Relaxed structures from a DFT study of Si2Cl6 adsorbed on bare bixbyite Y2O3(111)

They can include metastable forms and reference structures, such as a clean host or a free molecule. Learned potentials proposed many of the starting structures, and made any amorphous part.

A slab (Cl6O72Si2Y48), relaxed in r2SCAN+rVV10 with the first 40 atoms held:
128
Lattice="14.9658 0 0 -7.4829 12.9608 0 0 0 29" pbc="T T F"
O -0.028 6.558 5
O -1.793 9.699 5
O 1.81 9.658 5.001
O 3.585 6.307 5.317
O -3.818 6.697 5.316
O 0.222 12.912 5.317
O 9.199 3.11 5.449
O 7.665 6.412 5.45
O 10.955 0.029 5.457
O 5.573 3.434 5.451
O 2.027 3.454 5.459
O 9.457 9.473 5.458
Y 7.277 2.026 5.811
Y 9.565 5.29 5.811
Y 5.596 5.64 5.811
Y -0.003 8.639 5.75
Y -1.866 5.791 5.893
Y 3.393 8.45 5.894
Y -1.538 11.675 5.894
Y 11.103 2.109 6.04
Y 3.754 2.286 6.041
Y 1.62 5.535 6.039
Y 7.582 8.562 6.041
Y -3.504 8.785 6.039
Y 1.873 11.597 6.039
Y 0.318 2.337 6.259
Y -5.621 11.512 6.259
Y 5.294 12.068 6.259
O 1.976 0.774 6.368
O 13.301 1.325 6.368
O 7.161 10.857 6.368
O 5.379 0.816 6.641
O 11.563 4.25 6.64
O 5.496 7.889 6.642
O -0.355 4.382 6.806
O 3.86 10.463 6.805
O -3.515 11.072 6.805
O -1.696 7.598 7.076
O 1.743 7.694 7.076
O -0.058 10.624 7.076
O 7.551 2.284 7.973
O 5.664 5.272 7.983
O 9.208 5.409 7.968
O 10.991 1.9 8.201
O 3.625 2.474 8.216
O 7.812 8.577 8.21
O 2.036 12.132 8.349
O 2.004 5.12 8.367
O -4.045 8.672 8.36
O 5.505 12.152 8.429
O 0.292 2.104 8.454
O -5.801 11.675 8.453
Y 5.588 1.341 8.807
Y 13.121 1.408 8.811
Y 11.01 4.174 8.795
Y 5.828 7.443 8.824
Y 7.167 10.666 8.824
Y 2.141 0.909 8.885
Y 0.002 4.322 9.021
Y 7.477 4.322 9.007
Y -3.744 10.811 9.012
Y 3.738 10.802 9.017
Y 9.113 1.181 9.21
Y 1.828 7.22 9.212
Y 9.38 7.307 9.206
Y -2.137 7.767 9.203
Y 0.312 10.921 9.191
Y 3.942 4.455 9.261
O -2.017 3.512 9.648
O -0.306 6.52 9.609
O 1.978 9.443 9.588
O -1.695 9.96 9.606
O 5.442 9.461 9.675
O -3.439 12.953 9.708
O 7.147 0.047 9.795
O 11.332 6.167 9.815
O 3.946 6.696 9.872
O 5.756 3.239 10.044
O 9.296 3.37 10.026
O 7.422 6.366 10.032
O 13.171 0.909 10.916
O 7.534 10.984 10.947
O 1.84 1.155 11.079
O 0.346 4.268 11.245
O 3.617 11.116 11.237
O -3.977 10.582 11.254
O 9.488 0.722 11.358
O 3.436 4.247 11.445
O 9.578 7.858 11.371
O 1.638 7.332 11.616
O -1.985 7.89 11.674
O 0.308 10.733 11.666
Y -0.332 6.312 11.802
Y 2.18 9.518 11.772
Y -1.856 10.105 11.782
Y -1.722 3.12 11.932
Y 7.41 0.073 11.961
Y 11.195 6.385 11.987
Y 5.588 9.982 11.99
Y -4.01 12.751 11.998
Y 11.555 0.172 12.144
Y 3.777 6.486 12.073
Y 8.994 9.927 12.144
Y 9.369 3.014 12.184
Y 5.492 3.446 12.239
Y 7.691 6.64 12.198
Y 1.722 2.947 12.32
Y 7.444 12.959 12.262
O 7.322 2.226 12.359
O -2.067 5.199 12.544
O 9.379 5.22 12.544
O 5.779 5.565 12.463
O 3.998 8.574 12.559
O -1.987 12.186 12.553
O 11.346 2.317 12.703
O 7.255 8.701 12.72
O -0.154 2.066 12.921
O -5.713 11.908 13.02
O 5.673 11.924 13.021
O 3.869 2.071 13.299
Cl 1.851 5.273 14.259
Si 3.888 2.275 14.924
Cl 6.038 3.068 15.02
Cl 1.714 1.935 15.163
Si 3.278 4.456 15.724
Cl 4.576 6.05 15.733
Cl 4.398 0.658 16.1
Cl 2.302 4.496 17.508

A slab (Cl6O72Si2Y48), relaxed in r2SCAN+rVV10 with the first 40 atoms held:
128
Lattice="14.9658 0 0 -7.4829 12.9608 0 0 0 29" pbc="T T F"
O -0.028 6.558 5
O -1.793 9.699 5
O 1.81 9.658 5.001
O 3.585 6.307 5.317
O -3.818 6.697 5.316
O 0.222 12.912 5.317
O 9.199 3.11 5.449
O 7.665 6.412 5.45
O 10.955 0.029 5.457
O 5.573 3.434 5.451
O 2.027 3.454 5.459
O 9.457 9.473 5.458
Y 7.277 2.026 5.811
Y 9.565 5.29 5.811
Y 5.596 5.64 5.811
Y -0.003 8.639 5.75
Y -1.866 5.791 5.893
Y 3.393 8.45 5.894
Y -1.538 11.675 5.894
Y 11.103 2.109 6.04
Y 3.754 2.286 6.041
Y 1.62 5.535 6.039
Y 7.582 8.562 6.041
Y -3.504 8.785 6.039
Y 1.873 11.597 6.039
Y 0.318 2.337 6.259
Y -5.621 11.512 6.259
Y 5.294 12.068 6.259
O 1.976 0.774 6.368
O 13.301 1.325 6.368
O 7.161 10.857 6.368
O 5.379 0.816 6.641
O 11.563 4.25 6.64
O 5.496 7.889 6.642
O -0.355 4.382 6.806
O 3.86 10.463 6.805
O -3.515 11.072 6.805
O -1.696 7.598 7.076
O 1.743 7.694 7.076
O -0.058 10.624 7.076
O 7.552 2.275 7.977
O 5.674 5.273 7.975
O 9.204 5.387 7.971
O 10.999 1.899 8.212
O 3.628 2.486 8.212
O 7.807 8.58 8.211
O -4.048 8.661 8.349
O 0.296 2.095 8.437
O 2.017 5.127 8.353
O -5.795 11.655 8.443
O 2.012 12.129 8.37
O 5.499 12.149 8.449
Y 2.139 0.875 8.809
Y 5.577 1.356 8.806
Y 13.132 1.406 8.834
Y 11.024 4.188 8.825
Y 5.849 7.462 8.807
Y 7.182 10.666 8.875
Y 0.011 4.309 9.009
Y 7.483 4.33 9.011
Y -3.735 10.783 9.019
Y 3.721 10.793 9.035
Y 9.119 1.194 9.189
Y 3.947 4.487 9.226
Y 1.826 7.238 9.205
Y 9.383 7.299 9.209
Y -2.141 7.726 9.192
Y 0.263 10.917 9.22
O -0.27 6.492 9.565
O 1.931 9.457 9.643
O -1.715 9.926 9.625
O -2.001 3.502 9.675
O 5.438 9.466 9.696
O -3.429 12.955 9.685
O 11.317 6.167 9.845
O 3.963 6.74 9.822
O 7.131 0.084 9.858
O 5.747 3.247 10.048
O 9.288 3.364 10.044
O 7.391 6.348 10.043
O 13.208 0.934 10.962
O 1.706 1.036 10.957
O 7.571 10.945 11
O 0.365 4.229 11.225
O 3.581 11.141 11.249
O 9.528 7.861 11.312
O -3.911 10.628 11.26
O 9.473 0.749 11.373
O 3.4 4.38 11.413
O -1.891 7.818 11.502
O 1.661 7.318 11.659
O 0.177 10.781 11.669
Y -0.306 6.274 11.752
Y 2.135 9.553 11.843
Y -1.932 9.914 11.845
Y -4.077 12.84 11.932
Y 7.529 0.114 11.964
Y -1.638 3.114 11.989
Y 3.849 6.546 11.994
Y 5.619 9.991 12.008
Y 11.207 6.487 12.094
Y 11.57 0.178 12.159
Y 1.859 2.847 12.155
Y 9.389 3.063 12.21
Y 5.403 3.368 12.207
Y 7.686 6.634 12.209
Y 9.095 9.873 12.272
Y 7.464 12.943 12.275
O 7.317 2.239 12.512
O -2.049 5.202 12.543
O 9.397 5.246 12.569
O 5.762 5.538 12.573
O 3.979 8.626 12.572
O 3.853 1.897 12.706
O 11.367 2.33 12.708
O 7.263 8.693 12.755
O 0.02 2.077 13.021
O 5.664 11.935 13.042
O -5.688 11.955 13.028
O -1.988 12.112 13.129
Cl -3.706 8.726 13.901
Cl -0.01 8.891 14.437
Cl 1.716 11.695 14.478
Si -1.83 12.164 14.721
Si -0.004 10.787 15.289
Cl 6.393 0.994 15.393
Cl -3.471 11.713 15.796
Cl 0.328 10.566 17.27

A slab (Cl6O72Si2Y48), relaxed in r2SCAN+rVV10 with the first 40 atoms held:
128
Lattice="14.9658 0 0 -7.4829 12.9608 0 0 0 29" pbc="T T F"
O -0.028 6.558 5
O -1.793 9.699 5
O 1.81 9.658 5.001
O 3.585 6.307 5.317
O -3.818 6.697 5.316
O 0.222 12.912 5.317
O 9.199 3.11 5.449
O 7.665 6.412 5.45
O 10.955 0.029 5.457
O 5.573 3.434 5.451
O 2.027 3.454 5.459
O 9.457 9.473 5.458
Y 7.277 2.026 5.811
Y 9.565 5.29 5.811
Y 5.596 5.64 5.811
Y -0.003 8.639 5.75
Y -1.866 5.791 5.893
Y 3.393 8.45 5.894
Y -1.538 11.675 5.894
Y 11.103 2.109 6.04
Y 3.754 2.286 6.041
Y 1.62 5.535 6.039
Y 7.582 8.562 6.041
Y -3.504 8.785 6.039
Y 1.873 11.597 6.039
Y 0.318 2.337 6.259
Y -5.621 11.512 6.259
Y 5.294 12.068 6.259
O 1.976 0.774 6.368
O 13.301 1.325 6.368
O 7.161 10.857 6.368
O 5.379 0.816 6.641
O 11.563 4.25 6.64
O 5.496 7.889 6.642
O -0.355 4.382 6.806
O 3.86 10.463 6.805
O -3.515 11.072 6.805
O -1.696 7.598 7.076
O 1.743 7.694 7.076
O -0.058 10.624 7.076
O 7.559 2.276 7.973
O 5.685 5.283 7.966
O 9.218 5.412 7.973
O 10.998 1.916 8.21
O 3.628 2.466 8.212
O 7.823 8.567 8.21
O 1.988 5.136 8.352
O -4.04 8.633 8.364
O -5.798 11.655 8.443
O 2.043 12.144 8.353
O 5.522 12.167 8.442
O 0.26 2.11 8.454
Y 5.597 1.315 8.83
Y 13.104 1.396 8.842
Y 10.992 4.167 8.797
Y 5.824 7.446 8.825
Y 7.18 10.664 8.822
Y 2.131 0.892 8.874
Y 0.007 4.344 9.005
Y 7.459 4.316 8.989
Y -3.745 10.786 9.023
Y 3.736 10.793 9.004
Y 9.112 1.177 9.226
Y 3.938 4.476 9.197
Y 1.853 7.276 9.218
Y 9.371 7.298 9.2
Y -2.107 7.733 9.202
Y 0.302 10.922 9.213
O 2.008 9.488 9.601
O -1.706 9.899 9.597
O 12.932 3.515 9.695
O -0.267 6.515 9.657
O 5.462 9.465 9.66
O -3.443 12.935 9.696
O 3.952 6.715 9.843
O 7.197 0.067 9.871
O 11.344 6.142 9.859
O 5.762 3.233 10.025
O 9.257 3.391 10.043
O 7.412 6.356 10.051
O 7.563 10.968 10.949
O 13.071 0.991 11.038
O 1.68 1.086 11
O -3.973 10.5 11.244
O 3.68 11.141 11.199
O 0.23 4.233 11.251
O 3.382 4.306 11.298
O 9.582 0.897 11.387
O 9.592 7.825 11.392
O 1.632 7.444 11.549
O 0.251 10.677 11.529
O -1.93 7.755 11.76
Y -1.86 10.052 11.787
Y -1.534 3.017 11.876
Y -0.143 6.325 11.873
Y 2.197 9.616 11.854
Y 11.125 6.477 11.983
Y 5.627 9.936 11.964
Y -3.967 12.831 12.004
Y 3.737 6.463 12.09
Y 0.01 12.921 12.104
Y 9.199 2.991 12.182
Y 5.35 3.327 12.186
Y 7.633 6.579 12.217
Y 9.025 9.935 12.161
Y 1.876 2.934 12.282
Y 4.002 12.95 12.296
Y 7.492 12.938 12.27
O 7.252 2.195 12.508
O 9.413 5.182 12.518
O 5.731 5.498 12.55
O 4.017 8.568 12.513
O -1.946 12.11 12.544
O 7.279 8.651 12.696
O 3.788 1.938 12.759
O -0.052 2.063 13.031
O -5.694 11.909 13.033
O 5.72 11.867 13.017
O 11.401 2.398 13.14
O -2.023 5.09 13.059
Cl 1.805 5.358 13.88
Cl 1.972 11.843 13.921
Si -2.455 4.939 14.611
Si 11.418 2.867 14.689
Cl -3.713 6.588 14.993
Cl 9.44 3.01 15.288
Cl 12.338 1.502 15.874
Cl -0.95 5.112 15.954
